Relaxed structures: Pm-3m AuZn(110) on P4/mmm CoPt(001)

3 cells of AuZn(110) on 6 of CoPt(001), with [1-11] along [100]; the film is strained by +4.2% and −1.7% in the plane and −1.4% along its normal. The learned potential PET-MAD placed the film on the substrate, for up to three pairs of terminations. DFT then relaxed up to 6 Å on each side of the interface, with the rest of the substrate held and the rest of the film rigid, and the same atoms of each slab alone.

The interface (18 Au, 24 Co, 24 Pt and 18 Zn atoms), relaxed in r2SCAN+rVV10:
84
Lattice="5.3438 0 0 0 8.0157 0 0 0 40.32" pbc="T T F"
Pt 1.336 1.336 7.316
Pt 4.008 1.336 7.316
Pt 1.336 4.008 7.316
Pt 4.008 4.008 7.316
Pt 1.336 6.68 7.316
Pt 4.008 6.68 7.316
Co 0 0 9.172
Co 2.672 0 9.172
Co 0 2.672 9.172
Co 2.672 2.672 9.172
Co 0 5.344 9.172
Co 2.672 5.344 9.172
Pt 1.336 1.336 11.028
Pt 4.008 1.336 11.028
Pt 1.336 4.008 11.028
Pt 4.008 4.008 11.028
Pt 1.336 6.68 11.028
Pt 4.008 6.68 11.028
Co 0 0 12.883
Co 2.672 0 12.883
Co 0 2.672 12.883
Co 2.672 2.672 12.883
Co 0 5.344 12.883
Co 2.672 5.344 12.883
Pt 1.336 1.336 14.739
Pt 4.008 1.336 14.739
Pt 1.336 4.008 14.739
Pt 4.008 4.008 14.739
Pt 1.336 6.68 14.739
Pt 4.008 6.68 14.739
Co 0.005 2.678 16.574
Co 2.66 2.676 16.576
Co 2.69 5.344 16.581
Co 5.335 5.341 16.576
Co 0.012 8.012 16.576
Co 2.662 8.013 16.572
Pt 3.998 1.334 18.395
Pt 1.336 4.013 18.433
Pt 1.351 6.677 18.435
Pt 4.023 6.681 18.444
Pt 1.325 1.336 18.45
Pt 4.008 4.006 18.452
Co 2.699 0.016 20.231
Co 2.668 2.656 20.241
Co 5.326 2.653 20.247
Co 5.336 0.003 20.254
Co 0.013 5.35 20.263
Co 2.686 5.35 20.262
Zn 1.293 1.332 22.033
Zn 3.979 4.006 21.972
Zn 4.108 6.675 22.045
Au 3.959 1.338 22.22
Au 1.292 3.943 22.197
Au 1.433 6.743 22.179
Zn 4.925 2.837 24.22
Au 3.397 5.228 24.23
Au 0.17 0.104 24.346
Zn 2.852 7.856 24.257
Au 2.243 2.449 24.41
Zn 0.698 5.397 24.352
Zn 4.62 6.543 26.418
Zn 1.226 1.187 26.528
Au 3.9 1.231 26.46
Au 0.429 3.85 26.518
Zn 3.1 3.894 26.512
Au 1.965 6.535 26.48
Au 2.115 2.532 28.673
Zn 4.787 2.532 28.673
Zn 1.224 5.204 28.673
Au 3.896 5.204 28.673
Au 0.334 7.876 28.673
Zn 3.006 7.876 28.673
Au 3.897 1.199 30.821
Au 0.335 3.87 30.821
Au 2.116 6.542 30.821
Zn 1.224 1.196 30.852
Zn 3.006 3.868 30.852
Zn 4.787 6.54 30.852
Au 2.117 2.53 32.991
Au 3.898 5.202 32.991
Au 0.336 7.873 32.991
Zn 4.789 2.53 33.084
Zn 1.227 5.202 33.084
Zn 3.008 7.874 33.084

The strained slab of Pm-3m AuZn(110) alone (18 Au and 18 Zn atoms), relaxed in r2SCAN+rVV10:
36
Lattice="5.3438 0 0 0 8.0157 0 0 0 25.6" pbc="T T F"
Zn 1.263 1.169 7.237
Zn 2.978 3.872 7.262
Zn 4.877 6.481 7.263
Au 2.211 6.6 7.344
Au 3.934 1.181 7.378
Au 0.303 3.743 7.353
Zn 1.257 5.178 9.398
Zn 4.801 2.493 9.539
Zn 3.059 7.86 9.518
Au 2.133 2.502 9.572
Au 3.929 5.173 9.557
Au 0.383 7.853 9.563
Zn 1.244 1.174 11.736
Au 3.916 1.163 11.728
Zn 3.056 3.838 11.729
Au 0.389 3.878 11.683
Au 2.13 6.488 11.675
Zn 4.806 6.521 11.724
Au 2.149 2.504 13.894
Zn 4.821 2.504 13.894
Zn 1.259 5.176 13.894
Au 3.931 5.176 13.894
Au 0.368 7.848 13.894
Zn 3.04 7.848 13.894
Au 3.932 1.171 16.041
Au 0.369 3.843 16.041
Au 2.151 6.514 16.041
Zn 1.259 1.168 16.073
Zn 3.04 3.84 16.073
Zn 4.821 6.512 16.073
Au 2.151 2.502 18.211
Au 3.933 5.174 18.211
Au 0.37 7.846 18.211
Zn 4.823 2.502 18.304
Zn 1.261 5.174 18.304
Zn 3.042 7.846 18.304

The interface (18 Au, 24 Co, 24 Pt and 18 Zn atoms), relaxed in r2SCAN+rVV10:
84
Lattice="5.3438 0 0 0 8.0157 0 0 0 40.32" pbc="T T F"
Co 0 0 7.173
Co 2.672 0 7.173
Co 0 2.672 7.173
Co 2.672 2.672 7.173
Co 0 5.344 7.173
Co 2.672 5.344 7.173
Pt 1.336 1.336 9.029
Pt 4.008 1.336 9.029
Pt 1.336 4.008 9.029
Pt 4.008 4.008 9.029
Pt 1.336 6.68 9.029
Pt 4.008 6.68 9.029
Co 0 0 10.884
Co 2.672 0 10.884
Co 0 2.672 10.884
Co 2.672 2.672 10.884
Co 0 5.344 10.884
Co 2.672 5.344 10.884
Pt 1.336 1.336 12.74
Pt 4.008 1.336 12.74
Pt 1.336 4.008 12.74
Pt 4.008 4.008 12.74
Pt 1.336 6.68 12.74
Pt 4.008 6.68 12.74
Co 0 0 14.595
Co 2.672 0 14.595
Co 0 2.672 14.595
Co 2.672 2.672 14.595
Co 0 5.344 14.595
Co 2.672 5.344 14.595
Pt 1.338 1.333 16.44
Pt 4.009 1.334 16.438
Pt 1.333 4.007 16.438
Pt 4.004 4.007 16.44
Pt 1.334 6.679 16.441
Pt 4.007 6.677 16.44
Co 5.339 0.001 18.309
Co 2.668 2.669 18.31
Co 5.342 2.669 18.287
Co 0.001 5.335 18.309
Co 2.665 5.356 18.31
Co 2.676 7.996 18.311
Pt 1.348 1.337 20.092
Pt 4.019 1.333 20.105
Pt 1.321 4.002 20.108
Pt 3.992 3.998 20.092
Pt 1.324 6.679 20.129
Pt 4.012 6.669 20.129
Zn 2.755 0 21.981
Zn 0.012 2.664 22.003
Zn 2.558 5.33 21.999
Au 0.105 0.059 22.337
Au 5.209 5.263 22.34
Au 2.688 2.665 22.352
Zn 1.649 1.148 24.301
Zn 3.742 4.142 24.33
Au 2.852 6.697 24.327
Au 4.326 1.474 24.468
Au 1.069 3.845 24.453
Zn 0.188 6.641 24.525
Au 0.982 0.006 26.64
Zn 0.045 2.662 26.618
Au 2.713 2.666 26.551
Au 4.538 5.333 26.624
Zn 1.883 5.354 26.552
Zn 3.642 7.995 26.591
Zn 1.865 1.323 28.79
Au 4.537 1.323 28.79
Au 0.974 3.995 28.79
Zn 3.646 3.995 28.79
Zn 0.084 6.667 28.79
Au 2.755 6.667 28.79
Au 2.757 2.662 30.937
Au 4.538 5.333 30.937
Au 0.975 8.005 30.937
Zn 0.084 2.659 30.969
Zn 1.865 5.331 30.969
Zn 3.646 8.003 30.969
Au 4.539 1.321 33.107
Au 0.976 3.993 33.107
Au 2.757 6.665 33.107
Zn 1.867 1.321 33.2
Zn 3.648 3.993 33.2
Zn 0.086 6.665 33.2
